Relaxed surfaces of Pt6CuSn (Fm-3m)

Miller indices refer to the conventional cell with roughly a = 8.0 Å. A slab's termination, or an adsorbate's site, needn't be the most stable one. Unless it was free, the lattice is the bulk crystal's, which may come from another functional.

A (111) slab (2 Cu, 12 Pt and 2 Sn atoms), relaxed in RPBE with the first 8 atoms held:
16
Lattice="5.6707 0 0 -2.8353 4.911 0 0 0 21.2251" pbc="T T F"
Sn 0 3.274 5.726
Pt 1.401 0.809 5.956
Pt 4.27 0.809 5.956
Pt 2.835 3.293 5.956
Cu 0 0 8.205
Pt 2.835 0 8.205
Pt -1.418 2.455 8.205
Pt 1.418 2.455 8.205
Pt 0 1.644 10.465
Pt -1.412 4.089 10.465
Pt 1.412 4.089 10.465
Sn 2.835 1.637 10.555
Pt 1.411 0.814 12.792
Pt 4.26 0.814 12.792
Cu 0 3.274 12.755
Pt 2.835 3.282 12.792

A (111) slab (2 Cu, 12 Pt and 2 Sn atoms), relaxed in RPBE with the first 8 atoms held:
16
Lattice="5.6707 0 0 -2.8353 4.911 0 0 0 21.2251" pbc="T T F"
Pt 1.419 0.819 5.91
Pt 4.252 0.819 5.91
Cu 0 3.274 5.925
Pt 2.835 3.272 5.91
Pt 0 1.637 8.205
Sn 2.835 1.637 8.205
Pt -1.418 4.092 8.205
Pt 1.418 4.092 8.205
Cu 0 0 10.476
Pt -1.407 2.462 10.487
Pt 1.407 2.462 10.487
Pt 0 4.899 10.487
Pt 1.402 0.809 12.734
Pt 4.269 0.809 12.734
Pt 2.835 3.293 12.734
Sn 0 3.274 12.985

A (111) slab with H added as an adsorbate (6 Cu, 1 H, 36 Pt and 6 Sn atoms), relaxed in RPBE with the first 24 atoms held:
49
Lattice="0 9.8219 0 -8.506 4.911 0 0 0 21.2251" pbc="T T F"
Sn -5.671 3.274 5.726
Sn 0 3.274 5.726
Sn -2.835 8.185 5.726
Pt -1.401 0.809 5.956
Pt -2.835 3.293 5.956
Pt -7.105 5.72 5.956
Pt -4.236 5.72 5.956
Pt -1.434 5.72 5.956
Pt -5.671 8.204 5.956
Pt 0 8.204 5.956
Pt -7.072 10.631 5.956
Pt -4.27 10.631 5.956
Cu 0 0 8.205
Pt -4.253 2.455 8.205
Pt -1.418 2.455 8.205
Pt -5.671 4.911 8.205
Cu -2.835 4.911 8.205
Pt 0 4.911 8.205
Pt -7.088 7.366 8.205
Pt -4.253 7.366 8.205
Pt -1.418 7.366 8.205
Cu -5.671 9.822 8.205
Pt -2.835 9.822 8.205
Pt -7.088 12.277 8.205
Pt -7.071 4.082 10.458
Pt -4.244 4.082 10.461
Pt -1.415 4.074 10.474
Pt -8.501 6.547 10.459
Sn -5.658 6.545 10.543
Pt -2.825 6.552 10.461
Pt -7.087 8.993 10.461
Pt -4.236 9.01 10.474
Pt -1.414 8.999 10.459
Sn -8.497 11.449 10.543
Pt -5.657 11.456 10.461
Sn -2.837 1.638 10.603
Cu -5.684 3.282 12.75
Pt -1.358 0.784 12.801
Pt -7.063 5.718 12.778
Pt -4.222 5.731 12.78
Pt -1.41 5.697 12.78
Cu -8.482 8.169 12.755
Pt -5.639 8.195 12.78
Cu -2.81 8.172 12.755
Pt -7.074 10.613 12.78
Pt -8.483 13.08 12.778
Pt -2.806 3.271 12.879
Pt -4.235 10.616 12.879
H -3.631 2.096 13.91

A (111) slab with H added as an adsorbate (6 Cu, 1 H, 36 Pt and 6 Sn atoms), relaxed in RPBE with the first 24 atoms held:
49
Lattice="0 9.8219 0 -8.506 4.911 0 0 0 21.2251" pbc="T T F"
Sn -5.671 3.274 5.726
Sn 0 3.274 5.726
Sn -2.835 8.185 5.726
Pt -1.401 0.809 5.956
Pt -2.835 3.293 5.956
Pt -7.105 5.72 5.956
Pt -4.236 5.72 5.956
Pt -1.434 5.72 5.956
Pt -5.671 8.204 5.956
Pt 0 8.204 5.956
Pt -7.072 10.631 5.956
Pt -4.27 10.631 5.956
Cu 0 0 8.205
Pt -4.253 2.455 8.205
Pt -1.418 2.455 8.205
Pt -5.671 4.911 8.205
Cu -2.835 4.911 8.205
Pt 0 4.911 8.205
Pt -7.088 7.366 8.205
Pt -4.253 7.366 8.205
Pt -1.418 7.366 8.205
Cu -5.671 9.822 8.205
Pt -2.835 9.822 8.205
Pt -7.088 12.277 8.205
Pt -0.008 1.641 10.465
Pt -7.081 4.088 10.458
Pt -4.253 4.083 10.465
Pt -1.418 4.083 10.465
Sn -5.671 6.548 10.546
Sn 0 6.548 10.546
Pt -2.835 6.556 10.458
Pt -7.095 8.999 10.458
Pt -4.245 9.008 10.465
Pt -1.425 9.008 10.465
Pt -5.663 11.463 10.465
Sn -2.835 1.637 10.599
Cu -5.682 3.281 12.753
Pt -7.096 5.72 12.778
Pt -4.241 5.727 12.778
Pt -1.43 5.727 12.778
Cu -8.495 8.191 12.753
Pt -5.675 8.197 12.778
Cu -2.835 8.172 12.753
Pt -7.08 10.631 12.778
Pt -8.502 13.107 12.778
Pt -1.398 0.807 12.86
Pt -2.835 3.297 12.86
Pt -4.273 10.629 12.86
H -2.835 1.637 13.76

A (111) slab with H added as an adsorbate (6 Cu, 1 H, 36 Pt and 6 Sn atoms), relaxed in RPBE with the first 24 atoms held:
49
Lattice="0 9.8219 0 -8.506 4.911 0 0 0 21.2251" pbc="T T F"
Pt -1.419 0.819 5.91
Cu -5.671 3.274 5.925
Pt -2.835 3.272 5.91
Cu 0 3.274 5.925
Pt -7.087 5.73 5.91
Pt -4.254 5.73 5.91
Pt -1.416 5.73 5.91
Pt -5.671 8.183 5.91
Cu -2.835 8.185 5.925
Pt 0 8.183 5.91
Pt -7.09 10.641 5.91
Pt -4.252 10.641 5.91
Sn -2.835 1.637 8.205
Pt 0 1.637 8.205
Pt -7.088 4.092 8.205
Pt -4.253 4.092 8.205
Pt -1.418 4.092 8.205
Sn -5.671 6.548 8.205
Pt -2.835 6.548 8.205
Sn 0 6.548 8.205
Pt -7.088 9.003 8.205
Pt -4.253 9.003 8.205
Pt -1.418 9.003 8.205
Pt -5.671 11.459 8.205
Cu 0 0 10.479
Pt -4.255 2.457 10.499
Pt -1.415 2.457 10.499
Pt -5.664 4.897 10.481
Cu -2.835 4.911 10.479
Pt -0.007 4.897 10.481
Pt -7.103 7.367 10.481
Pt -4.245 7.379 10.481
Pt -1.426 7.379 10.481
Cu -5.671 9.822 10.479
Pt -2.835 9.819 10.499
Pt -7.073 12.278 10.481
Pt -7.096 5.716 12.729
Pt -4.238 5.729 12.729
Pt -1.433 5.729 12.729
Pt -5.678 8.198 12.729
Pt -7.08 10.627 12.729
Pt -8.499 13.109 12.729
Pt -1.36 0.785 12.781
Pt -2.835 3.341 12.781
Pt -4.311 10.607 12.781
Sn -5.683 3.281 12.979
Sn -8.494 8.192 12.979
Sn -2.835 8.171 12.979
H -2.835 1.637 13.507

A (111) slab with H added as an adsorbate (6 Cu, 1 H, 36 Pt and 6 Sn atoms), relaxed in RPBE with the first 24 atoms held:
49
Lattice="0 9.8219 0 -8.506 4.911 0 0 0 21.2251" pbc="T T F"
Sn -5.671 3.274 5.726
Sn 0 3.274 5.726
Sn -2.835 8.185 5.726
Pt -1.401 0.809 5.956
Pt -2.835 3.293 5.956
Pt -7.105 5.72 5.956
Pt -4.236 5.72 5.956
Pt -1.434 5.72 5.956
Pt -5.671 8.204 5.956
Pt 0 8.204 5.956
Pt -7.072 10.631 5.956
Pt -4.27 10.631 5.956
Cu 0 0 8.205
Pt -4.253 2.455 8.205
Pt -1.418 2.455 8.205
Pt -5.671 4.911 8.205
Cu -2.835 4.911 8.205
Pt 0 4.911 8.205
Pt -7.088 7.366 8.205
Pt -4.253 7.366 8.205
Pt -1.418 7.366 8.205
Cu -5.671 9.822 8.205
Pt -2.835 9.822 8.205
Pt -7.088 12.277 8.205
Sn -2.863 1.658 10.545
Pt -0.021 1.651 10.463
Pt -4.285 4.124 10.481
Pt -1.437 4.104 10.462
Pt -2.879 6.56 10.481
Sn -0.032 6.561 10.545
Pt -7.111 9.014 10.463
Pt -4.266 9.014 10.462
Pt -1.45 9.005 10.46
Pt -5.689 11.486 10.46
Pt -7.104 13.921 10.462
Sn -5.698 6.564 10.563
Pt -2.877 3.301 12.788
Cu -0.044 3.299 12.753
Pt -7.155 5.759 12.796
Pt -1.462 5.752 12.788
Pt -5.729 8.228 12.796
Cu -2.879 8.212 12.765
Pt -0.048 8.219 12.786
Pt -7.126 10.673 12.777
Pt -4.307 10.665 12.786
Pt -1.465 10.657 12.777
Cu -5.716 13.12 12.765
Pt -4.293 5.752 12.89
H -4.601 5.93 14.419

A (111) slab with O added as an adsorbate (6 Cu, 1 O, 36 Pt and 6 Sn atoms), relaxed in RPBE with the first 24 atoms held:
49
Lattice="0 9.8219 0 -8.506 4.911 0 0 0 21.2251" pbc="T T F"
Sn -5.671 3.274 5.726
Sn 0 3.274 5.726
Sn -2.835 8.185 5.726
Pt -1.401 0.809 5.956
Pt -2.835 3.293 5.956
Pt -7.105 5.72 5.956
Pt -4.236 5.72 5.956
Pt -1.434 5.72 5.956
Pt -5.671 8.204 5.956
Pt 0 8.204 5.956
Pt -7.072 10.631 5.956
Pt -4.27 10.631 5.956
Cu 0 0 8.205
Pt -4.253 2.455 8.205
Pt -1.418 2.455 8.205
Pt -5.671 4.911 8.205
Cu -2.835 4.911 8.205
Pt 0 4.911 8.205
Pt -7.088 7.366 8.205
Pt -4.253 7.366 8.205
Pt -1.418 7.366 8.205
Cu -5.671 9.822 8.205
Pt -2.835 9.822 8.205
Pt -7.088 12.277 8.205
Pt -0.01 1.648 10.456
Pt -7.083 4.089 10.481
Pt -4.265 4.095 10.47
Pt -1.439 4.077 10.497
Sn -5.685 6.555 10.527
Pt -2.852 6.565 10.456
Sn -0.014 6.557 10.527
Pt -7.112 9.009 10.456
Pt -4.25 9.03 10.497
Pt -1.432 9.006 10.456
Pt -5.679 11.468 10.47
Sn -2.855 1.648 10.557
Pt -1.442 0.832 12.771
Cu -0.046 3.302 12.761
Pt -2.835 3.375 12.831
Pt -7.16 5.785 12.783
Pt -4.299 5.829 12.769
Pt -1.478 5.785 12.778
Pt -5.749 8.209 12.778
Cu -2.883 8.211 12.761
Pt -0.084 8.219 12.783
Pt -7.197 10.63 12.769
Pt -4.34 10.59 12.831
Cu -5.854 3.38 12.912
O -4.369 2.523 13.895

A (111) slab with O added as an adsorbate (6 Cu, 1 O, 36 Pt and 6 Sn atoms), relaxed in RPBE with the first 24 atoms held:
49
Lattice="0 9.8219 0 -8.506 4.911 0 0 0 21.2251" pbc="T T F"
Sn -5.671 3.274 5.726
Sn 0 3.274 5.726
Sn -2.835 8.185 5.726
Pt -1.401 0.809 5.956
Pt -2.835 3.293 5.956
Pt -7.105 5.72 5.956
Pt -4.236 5.72 5.956
Pt -1.434 5.72 5.956
Pt -5.671 8.204 5.956
Pt 0 8.204 5.956
Pt -7.072 10.631 5.956
Pt -4.27 10.631 5.956
Cu 0 0 8.205
Pt -4.253 2.455 8.205
Pt -1.418 2.455 8.205
Pt -5.671 4.911 8.205
Cu -2.835 4.911 8.205
Pt 0 4.911 8.205
Pt -7.088 7.366 8.205
Pt -4.253 7.366 8.205
Pt -1.418 7.366 8.205
Cu -5.671 9.822 8.205
Pt -2.835 9.822 8.205
Pt -7.088 12.277 8.205
Sn -2.821 1.629 10.537
Pt 0 1.631 10.504
Pt -7.093 4.095 10.504
Pt -4.256 4.09 10.451
Pt -1.414 4.091 10.451
Sn -5.685 6.54 10.537
Pt -2.836 6.552 10.451
Sn 0 6.564 10.537
Pt -7.092 9.002 10.451
Pt -4.25 9.001 10.451
Pt -1.413 9.006 10.504
Pt -5.67 11.463 10.451
Cu -5.632 3.252 12.714
Cu 0 3.319 12.714
Cu -2.874 8.163 12.714
Pt -2.857 3.301 12.771
Pt -4.219 5.734 12.771
Pt -1.43 5.698 12.771
Pt -5.649 8.212 12.771
Pt -7.076 10.609 12.771
Pt -4.287 10.645 12.771
Pt -1.558 0.9 12.94
Pt -6.948 5.811 12.94
Pt 0 8.022 12.94
O 0 0 13.883

A (111) slab with O added as an adsorbate (6 Cu, 1 O, 36 Pt and 6 Sn atoms), relaxed in RPBE with the first 24 atoms held:
49
Lattice="0 9.8219 0 -8.506 4.911 0 0 0 21.2251" pbc="T T F"
Sn -5.671 3.274 5.726
Sn 0 3.274 5.726
Sn -2.835 8.185 5.726
Pt -1.401 0.809 5.956
Pt -2.835 3.293 5.956
Pt -7.105 5.72 5.956
Pt -4.236 5.72 5.956
Pt -1.434 5.72 5.956
Pt -5.671 8.204 5.956
Pt 0 8.204 5.956
Pt -7.072 10.631 5.956
Pt -4.27 10.631 5.956
Cu 0 0 8.205
Pt -4.253 2.455 8.205
Pt -1.418 2.455 8.205
Pt -5.671 4.911 8.205
Cu -2.835 4.911 8.205
Pt 0 4.911 8.205
Pt -7.088 7.366 8.205
Pt -4.253 7.366 8.205
Pt -1.418 7.366 8.205
Cu -5.671 9.822 8.205
Pt -2.835 9.822 8.205
Pt -7.088 12.277 8.205
Pt -7.094 4.096 10.447
Pt -2.843 6.539 10.444
Pt -7.084 9.014 10.444
Sn -2.83 1.634 10.524
Pt -4.262 4.078 10.469
Pt -1.406 4.086 10.457
Pt -8.469 6.568 10.498
Pt -4.242 8.996 10.457
Pt -1.416 8.962 10.498
Pt -5.663 11.474 10.469
Sn -5.665 6.528 10.558
Sn -8.486 11.463 10.558
Pt -1.468 0.848 12.761
Pt -2.799 3.296 12.775
Cu -0.002 3.291 12.76
Pt -1.419 5.748 12.773
Pt -4.193 5.751 12.778
Pt -5.687 8.177 12.773
Cu -2.852 8.178 12.76
Pt -7.077 10.577 12.778
Pt -4.253 10.598 12.775
Cu -5.525 3.19 12.934
Pt -7.124 5.766 12.857
Pt -0.05 8.198 12.857
O -7.013 4.049 13.954
